Relaxed surfaces of Ti4AlC3 (P63/mmc)

Miller indices refer to the conventional cell with roughly a = 3.1 Å, c = 23.6 Å. A slab's termination, or an adsorbate's site, needn't be the most stable one. Unless it was free, the lattice is the bulk crystal's, which may come from another functional.

A (0001) slab (2 Al, 6 C and 8 Ti atoms), relaxed in r2SCAN with the first 9 atoms held:
16
Lattice="3.0733 0 0 -1.5366 2.6616 0 0 0 35.983" pbc="T T F"
Ti 1.537 0.887 12.155
C 0 1.774 13.503
Ti 0 0 14.562
Al 1.537 0.887 16.848
Ti 0 0 19.135
C 0 1.774 20.194
Ti 1.537 0.887 21.541
C 0 0 22.741
Ti 0 1.774 23.94
Ti 0 0 7.373
C 1.537 0.887 8.381
Ti 0 1.774 9.765
C 0 0 10.954
C 1.537 0.887 25.277
Ti 0 0 26.349
Al 0 1.774 28.583

A (10-10) slab (8 Al, 24 C and 32 Ti atoms), relaxed in r2SCAN:
64
Lattice="3.0733 0 0 0 23.5697 0 0 0 29.7821" pbc="T T F"
Al 0 17.677 7.843
Ti 1.537 15.378 8.438
Ti 1.537 19.977 8.438
C 0 14.276 9.146
C 0 21.079 9.146
Ti 1.537 13.04 10.183
Al 1.537 17.677 10.2
Ti 1.537 22.314 10.183
C 0 0.006 10.895
C 0 11.779 10.895
Ti 0 15.426 10.962
Ti 0 19.929 10.962
Ti 1.537 1.142 11.85
Ti 1.537 10.643 11.85
C 1.537 14.318 11.848
C 1.537 21.036 11.848
C 0 2.536 12.609
C 0 9.248 12.609
Ti 0 13.029 12.735
Ti 0 22.325 12.735
Al 0 17.677 12.78
Ti 1.537 3.573 13.469
Ti 1.537 8.212 13.469
C 1.537 11.79 13.572
Ti 1.537 15.403 13.625
Ti 1.537 19.951 13.625
C 1.537 23.565 13.572
Ti 0 1.204 14.432
Ti 0 10.581 14.432
Al 0 5.892 14.463
C 0 14.333 14.499
C 0 21.021 14.499
C 1.537 2.548 15.283
C 1.537 9.236 15.283
Al 1.537 17.677 15.319
Ti 1.537 12.989 15.35
Ti 1.537 22.366 15.35
C 0 0.005 16.211
Ti 0 3.619 16.158
Ti 0 8.166 16.158
C 0 11.78 16.211
Ti 0 15.358 16.313
Ti 0 19.997 16.313
Ti 1.537 1.244 17.047
Al 1.537 5.892 17.002
Ti 1.537 10.54 17.047
C 1.537 14.321 17.173
C 1.537 21.033 17.173
C 0 2.534 17.934
C 0 9.251 17.934
Ti 0 12.927 17.932
Ti 0 22.428 17.932
Ti 1.537 3.641 18.821
Ti 1.537 8.144 18.821
C 1.537 11.791 18.887
C 1.537 23.563 18.887
Ti 0 1.255 19.599
Al 0 5.892 19.582
Ti 0 10.53 19.599
C 1.537 2.491 20.636
C 1.537 9.294 20.636
Ti 0 3.593 21.344
Ti 0 8.192 21.344
Al 1.537 5.892 21.939

A (10-11) slab (8 Al, 24 C and 32 Ti atoms), relaxed in r2SCAN with the first 38 atoms held:
64
Lattice="3.0733 0 0 1.5366 23.7195 0 0 0 29.8711" pbc="T T F"
C 3.073 11.113 11.722
Ti 1.537 21.731 12.028
Ti 3.073 14.696 12.126
C 3.073 1.735 12.448
Ti 1.537 9.822 12.469
Ti 3.073 19.241 12.639
C 1.537 13.545 12.889
C 3.073 22.823 13.044
C 3.073 8.383 13.199
Ti 1.537 2.687 13.449
Ti 3.073 12.106 13.619
C 1.537 20.193 13.64
Ti 1.537 7.231 13.962
Ti 3.073 0.196 14.06
Al 3.073 16.769 14.146
C 1.537 10.814 14.366
Al 3.073 4.86 14.587
Ti 3.073 21.433 14.673
Ti 1.537 14.397 14.771
C 1.537 1.436 15.093
Ti 3.073 9.523 15.113
Ti 1.537 18.942 15.284
C 3.073 13.246 15.534
C 1.537 22.525 15.689
C 1.537 8.084 15.844
Ti 3.073 2.388 16.093
Ti 1.537 11.807 16.264
C 3.073 19.894 16.285
Ti 3.073 6.933 16.607
Ti 3.073 23.617 16.705
Al 1.537 16.471 16.791
C 3.073 10.516 17.011
Al 1.537 4.561 17.232
Ti 1.537 21.134 17.317
Ti 3.073 14.099 17.416
C 3.073 1.137 17.738
Ti 1.537 9.225 17.758
C 1.537 12.947 18.179
Ti 3.073 19.82 7.653
C 1.537 20.894 8.295
Al 3.073 17.299 9.095
Ti 3.073 22.012 9.518
Ti 1.537 14.955 9.601
Ti 1.537 19.529 10.019
C 3.073 13.779 10.195
C 1.537 23.182 10.38
C 3.073 20.545 11.02
Ti 1.537 12.438 11.107
Ti 1.537 0.48 11.491
Al 1.537 17.065 11.54
C 3.073 22.174 18.383
C 3.073 7.836 18.488
Ti 1.537 2.12 18.745
Ti 3.073 11.509 18.831
Ti 1.537 6.636 19.248
Ti 1.537 23.37 19.235
Al 3.073 4.295 19.747
C 1.537 10.274 19.686
Ti 3.073 8.94 20.274
C 1.537 0.765 20.411
Ti 3.073 1.791 21.235
C 1.537 7.587 21.175
Ti 3.073 6.405 21.748
Al 1.537 4.031 22.079

A (10-12) slab (8 Al, 24 C and 32 Ti atoms), relaxed in r2SCAN:
64
Lattice="3.0733 0 0 0 24.1633 0 0 0 29.2695" pbc="T T F"
Ti 0 19.221 7.698
C 1.537 20.206 8.456
Al 0 16.66 8.897
Ti 1.537 14.333 9.105
C 0 13.104 9.56
Ti 0 21.206 9.772
Ti 1.537 18.724 10.074
Ti 1.537 11.667 10.292
C 0 10.282 10.715
C 1.537 22.287 10.703
C 0 19.629 11.165
Al 1.537 16.192 11.323
Ti 1.537 8.973 11.411
Ti 0 13.816 11.584
C 0 7.459 11.865
Ti 0 23.214 11.868
C 1.537 12.547 12.191
Ti 1.537 20.708 12.282
Ti 1.537 6.272 12.494
Ti 0 18.212 12.696
Ti 0 11.105 12.784
C 1.537 0.238 12.873
Al 0 3.86 13.043
C 1.537 9.726 13.341
C 0 21.766 13.34
C 1.537 19.093 13.758
Ti 0 1.143 13.881
Ti 0 8.371 13.932
Al 0 15.649 13.915
Ti 1.537 13.221 14.147
Ti 1.537 22.795 14.413
C 1.537 6.892 14.485
C 0 11.994 14.785
Ti 0 20.255 14.856
Ti 0 5.666 15.122
Ti 1.537 10.516 15.337
Al 1.537 3.237 15.355
Ti 1.537 17.744 15.388
C 0 23.957 15.512
C 0 9.16 15.929
C 1.537 21.284 15.929
Al 1.537 15.027 16.226
C 0 18.649 16.397
Ti 1.537 7.782 16.485
Ti 1.537 0.675 16.574
Ti 0 12.614 16.775
Ti 0 22.342 16.988
C 0 6.34 17.078
C 1.537 11.427 17.404
Ti 1.537 19.836 17.401
Ti 1.537 5.07 17.686
Al 0 2.694 17.946
Ti 0 9.913 17.858
C 1.537 23.421 18.105
C 1.537 8.605 18.555
C 0 20.762 18.567
Ti 0 7.219 18.978
Ti 0 0.163 19.195
Ti 1.537 21.844 19.498
C 1.537 5.783 19.709
Ti 0 4.554 20.165
Al 1.537 2.226 20.372
C 0 22.844 20.813
Ti 1.537 23.829 21.571
